Relaxed point defects in Mg2ZrO4 (C2/m)

Each is one defect in a periodic cell, named by the atoms that it adds and removes. Nearby atoms may have rearranged, and its site needn't be the most stable one. Unless it was free, the lattice is the bulk crystal's, which may come from another functional.

One interstitial Ti atom (Mg18O36TiZr9, charge +4), loosely relaxed in r2SCAN:
64
Lattice="-6.9105 -5.0003 4.9427 6.9105 -5.0003 -4.9427 9.5159 0 4.9518" pbc="T T T"
O 8.522 -4.727 -3.611
Mg 4.573 -3.334 -2.615
Mg 4.598 -6.645 -2.53
Mg 10.161 -5.003 -2.396
O 4.115 -4.988 -1.589
O 6.281 -6.663 -1.011
O 11.718 -4.992 -1.045
O 1.234 -8.326 -0.881
O 6.292 -3.332 -0.944
Zr 10.914 -6.664 0.006
Zr 5.376 -4.951 0.008
Zr 0.067 -3.334 -0.047
Zr 5.36 -1.698 0.016
Zr 10.849 -3.336 0.094
Ti 2.773 -8.337 0.29
O 4.19 -6.998 0.823
O 4.522 -3.333 1.021
O -0.792 -8.334 1.073
O -0.78 -5.094 1.131
O 10.058 -5.023 1.077
O -0.776 -1.565 1.136
O 1.604 -6.931 1.339
O 12.315 -6.656 1.543
O 1.286 -3.335 1.613
O 12.248 -3.334 1.589
O 6.672 -8.332 1.741
O 6.615 -5.096 1.691
O 6.615 -1.571 1.691
Mg 8.59 -8.334 2.237
Mg 8.59 -4.997 2.348
Mg 8.589 -1.671 2.347
Mg -2.314 -5.024 2.409
Mg 3.136 -3.334 2.425
Mg 3.247 -6.669 2.549
Mg 0.8 -8.331 2.614
Mg 0.818 -4.99 2.561
Mg 11.77 -5.008 2.559
Mg 6.253 -3.333 2.622
Mg 0.815 -1.687 2.567
Mg 6.381 -6.682 2.817
O 8.293 -6.732 3.322
O 2.612 -8.338 3.43
O -2.796 -6.681 3.35
O 2.616 -5.027 3.368
O 8.148 -3.334 3.355
O 2.614 -1.643 3.369
O -2.996 -3.341 3.538
O 4.807 -6.68 3.898
O -0.623 -5.009 3.929
O 4.784 -3.334 3.893
O 10.376 -4.989 3.955
O 10.375 -1.676 3.954
Zr 4.002 -5.006 4.948
Zr 9.474 -6.621 4.96
Zr -1.215 -3.339 4.95
Zr 9.474 -0.045 4.957
O -2.703 -4.704 5.764
O 3.146 -6.647 6.018
O 3.192 -3.335 6.032
O 5.403 -5.013 6.483
Mg 4.832 -3.335 7.303
Mg 4.859 -6.661 7.5
Mg -0.53 -4.985 7.757
O 1.383 -4.935 8.264

One interstitial Ti atom (Mg18O36TiZr9, charge +2, atomic moments summing to 1.7 μB), loosely relaxed in r2SCAN:
64
Lattice="-6.9105 -5.0003 4.9427 6.9105 -5.0003 -4.9427 9.5159 0 4.9518" pbc="T T T"
O 8.393 -4.862 -3.455
Mg 4.637 -6.651 -2.563
Mg 4.622 -3.338 -2.564
Mg 10.164 -4.983 -2.435
O 4.123 -5.009 -1.594
O 11.768 -4.983 -1.061
O 6.339 -6.638 -1.048
O 6.272 -3.339 -0.995
Zr 5.391 -5.001 0.021
Zr 0.056 -3.333 -0.034
Zr 5.386 -1.66 0.024
Zr 10.908 -3.334 0.079
Ti 2.829 -8.315 0.25
O 4.398 -6.817 0.888
O -0.835 -8.334 1.032
O 4.575 -3.331 1.047
O -0.798 -5.054 1.076
O 10.096 -5.02 1.065
O -0.792 -1.606 1.073
O 1.486 -6.802 1.484
O 12.328 -6.65 1.539
O 1.317 -3.332 1.597
O 12.281 -3.335 1.609
O 6.746 -8.333 1.669
O 6.707 -5.062 1.655
O 6.708 -1.606 1.654
Mg 8.636 -8.332 2.264
Mg -2.276 -5.015 2.385
Mg 8.64 -4.998 2.365
Mg 3.161 -3.332 2.405
Mg 8.64 -1.669 2.362
Mg 3.255 -6.676 2.518
Mg 0.865 -5.036 2.52
Mg 0.863 -1.628 2.52
Mg 0.82 -8.333 2.636
Mg 11.792 -5.011 2.563
Mg 6.29 -3.334 2.575
Mg 6.38 -6.686 2.701
O -2.781 -6.665 3.343
O 8.276 -6.718 3.317
O 8.172 -3.334 3.346
O 2.676 -5.009 3.365
O -2.86 -3.335 3.397
O 2.677 -1.653 3.361
O 2.639 -8.331 3.471
O 4.858 -6.681 3.886
O -0.564 -5.033 3.894
O 10.38 -4.992 3.931
O 4.858 -3.333 3.902
O 10.384 -1.678 3.928
O 10.636 -8.32 4.02
Zr 4.041 -5.004 4.934
Zr -1.253 -3.341 4.898
Zr 4.042 -1.659 4.93
Zr 9.49 -6.645 4.961
Zr 9.508 -0.022 4.954
O -2.512 -4.864 5.824
O 3.186 -6.647 6.006
O 3.223 -3.331 6.011
O 5.415 -5.017 6.486
Mg 4.863 -3.332 7.327
Mg 4.887 -6.66 7.506
Mg -0.525 -4.983 7.645
O 1.373 -4.949 8.255

One interstitial Ti atom (Mg18O36TiZr9, atomic moments summing to 1.5 μB), loosely relaxed in r2SCAN:
64
Lattice="-6.9105 -5.0003 4.9427 6.9105 -5.0003 -4.9427 9.5159 0 4.9518" pbc="T T T"
O 8.409 -4.948 -3.394
Mg 4.633 -3.331 -2.584
Mg 4.647 -6.651 -2.543
Mg 10.166 -4.998 -2.352
O 4.143 -4.981 -1.59
O 6.275 -6.658 -1.064
O 11.789 -4.995 -1.044
O 6.346 -3.302 -1.034
Zr -0.005 -6.663 0.027
Zr 10.952 -6.654 0.026
Zr 5.484 -4.964 0.011
Zr 5.403 -8.272 0.057
O -0.821 -8.349 1.041
O 4.641 -3.314 1.049
O 4.677 -6.505 1.117
O -0.856 -4.993 1.051
O 10.112 -4.991 1.059
O -0.795 -1.633 1.075
O 12.322 -6.644 1.575
O 6.866 -4.968 1.581
O 1.34 -3.316 1.599
O 12.276 -3.305 1.624
O 6.78 -1.613 1.64
O 6.667 -8.351 1.689
O 1.291 -6.628 1.655
Mg 8.56 -8.296 2.237
Mg 3.168 -6.675 2.345
Mg -2.276 -5.007 2.348
Mg 8.691 -4.983 2.423
Mg 3.191 -3.305 2.378
Mg 8.683 -1.704 2.393
Mg 0.823 -1.655 2.54
Mg 0.842 -8.308 2.562
Mg 6.307 -6.604 2.575
Mg 0.833 -4.962 2.596
Mg 11.798 -4.987 2.598
Mg 6.3 -3.322 2.556
O 8.214 -6.703 3.319
O -2.75 -6.65 3.328
O 2.716 -4.985 3.336
O 2.679 -8.308 3.426
O -2.89 -3.398 3.374
O 8.112 -3.336 3.391
O 2.651 -1.667 3.424
O 10.305 -1.815 3.832
O 4.906 -6.667 3.934
O -0.605 -4.956 3.937
O 10.34 -4.984 3.906
O 4.866 -3.298 3.899
O 10.666 -8.147 4.1
Zr -1.404 -6.653 4.928
Zr 4.048 -5.01 4.9
Ti -4.148 -4.304 4.904
Zr 4.03 -8.287 5.002
Zr 9.5 -3.34 4.96
O -2.527 -5.119 5.905
O 3.167 -6.633 5.964
O 3.207 -3.319 6.036
O 5.423 -4.997 6.431
Mg 4.822 -3.329 7.363
Mg 4.889 -6.606 7.54
Mg -0.514 -5.007 7.636
O 1.398 -4.944 8.2
Zr 2.675 -5.018 9.813

One interstitial Ti atom (Mg18O36TiZr9, charge +1, atomic moments summing to 0.8 μB), loosely relaxed in r2SCAN:
64
Lattice="-6.9105 -5.0003 4.9427 6.9105 -5.0003 -4.9427 9.5159 0 4.9518" pbc="T T T"
O 8.413 -4.93 -3.401
Mg 4.639 -3.34 -2.594
Mg 4.648 -6.65 -2.542
Mg 10.17 -5.008 -2.351
O 4.152 -4.986 -1.59
O 6.279 -6.689 -1.059
O 11.784 -4.996 -1.061
O 6.344 -3.302 -1.016
Ti 2.735 -9.151 0.003
Zr 10.952 -6.653 0.011
Zr -0.01 -6.643 0.03
Zr 5.47 -4.97 0.021
Zr 5.445 -8.273 0.052
O -0.809 -8.362 1.028
O -0.865 -5.006 1.039
O 4.631 -3.316 1.043
O 4.654 -6.552 1.097
O 10.114 -4.996 1.057
O -0.792 -1.618 1.071
O 1.306 -6.64 1.639
O 12.341 -6.631 1.552
O 6.843 -4.982 1.595
O 1.329 -3.323 1.597
O 12.284 -3.318 1.612
O 6.753 -1.597 1.646
O 6.672 -8.362 1.688
Mg 8.573 -8.302 2.237
Mg 3.179 -6.664 2.381
Mg -2.286 -5.006 2.367
Mg 8.683 -4.99 2.402
Mg 3.188 -3.318 2.381
Mg 8.679 -1.69 2.376
Mg 0.833 -1.66 2.548
Mg 0.849 -8.304 2.589
Mg 6.311 -6.618 2.592
Mg 0.834 -4.968 2.601
Mg 11.807 -4.99 2.582
Mg 6.308 -3.32 2.566
O -2.738 -6.67 3.317
O 8.234 -6.71 3.322
O 2.685 -8.311 3.417
O 2.702 -4.985 3.353
O -2.933 -3.375 3.409
O 8.144 -3.328 3.372
O 2.655 -1.674 3.408
O 4.9 -6.661 3.934
O 10.361 -4.992 3.916
O -0.621 -4.943 3.931
O 4.874 -3.309 3.905
O 10.329 -1.764 3.859
O 10.678 -8.227 4.065
Zr -1.423 -6.661 4.926
Zr 4.049 -5.009 4.906
Zr 9.521 -3.346 4.943
Zr 4.025 -8.296 5.003
O -2.596 -5.067 5.837
O 3.168 -6.643 5.965
O 3.206 -3.309 6.025
O 5.395 -4.998 6.488
Mg 4.825 -3.298 7.311
Mg 4.905 -6.641 7.534
Mg -0.491 -5.003 7.671
O 1.41 -4.942 8.218
Zr 2.645 -5.032 9.848

One interstitial Ti atom (Mg18O36TiZr9, charge +3, atomic moments summing to 0.9 μB), loosely relaxed in r2SCAN:
64
Lattice="-6.9105 -5.0003 4.9427 6.9105 -5.0003 -4.9427 9.5159 0 4.9518" pbc="T T T"
O 8.473 -4.819 -3.529
Mg 4.632 -6.648 -2.557
Mg 4.615 -3.334 -2.586
Mg 10.179 -5.001 -2.411
O 4.131 -5.001 -1.599
O 11.76 -4.988 -1.057
O 6.332 -6.642 -1.039
O 6.289 -3.336 -0.98
Zr 5.384 -4.974 0.01
Zr 0.074 -3.333 -0.049
Zr 5.379 -1.686 0.013
Zr 10.897 -3.333 0.083
Ti 2.84 -8.331 0.297
O 4.286 -6.898 0.831
O -0.803 -8.332 1.048
O 4.557 -3.332 1.034
O -0.773 -5.076 1.092
O 10.094 -5.019 1.066
O -0.773 -1.585 1.094
O 1.563 -6.843 1.415
O 12.333 -6.657 1.547
O 1.313 -3.332 1.598
O 12.281 -3.333 1.597
O 6.707 -8.331 1.688
O 6.669 -5.081 1.664
O 6.67 -1.584 1.663
Mg 8.616 -8.333 2.226
Mg 8.629 -4.997 2.349
Mg 8.628 -1.668 2.348
Mg -2.28 -5.021 2.383
Mg 3.158 -3.332 2.417
Mg 3.269 -6.665 2.534
Mg 0.865 -5.03 2.52
Mg 0.865 -1.636 2.52
Mg 0.829 -8.332 2.617
Mg 11.795 -5.008 2.556
Mg 6.283 -3.333 2.589
Mg 6.396 -6.686 2.752
O -2.778 -6.668 3.343
O 8.302 -6.73 3.304
O 8.171 -3.333 3.34
O 2.646 -8.333 3.441
O 2.662 -5.013 3.37
O 2.662 -1.652 3.37
O -2.893 -3.338 3.472
O 4.849 -6.679 3.886
O -0.575 -5.028 3.905
O 10.389 -4.99 3.934
O 4.841 -3.332 3.897
O 10.388 -1.673 3.934
O 10.707 -8.331 4.062
Zr 9.503 -6.642 4.948
Zr 4.042 -5.002 4.939
Zr -1.201 -3.336 4.888
Zr 4.043 -1.662 4.94
Zr 9.502 -0.023 4.947
O -2.615 -4.782 5.774
O 3.182 -6.647 6.007
O 3.227 -3.333 6.021
O 5.421 -5.01 6.488
Mg 4.86 -3.334 7.338
Mg 4.884 -6.659 7.499
Mg -0.515 -4.979 7.693
O 1.391 -4.936 8.246
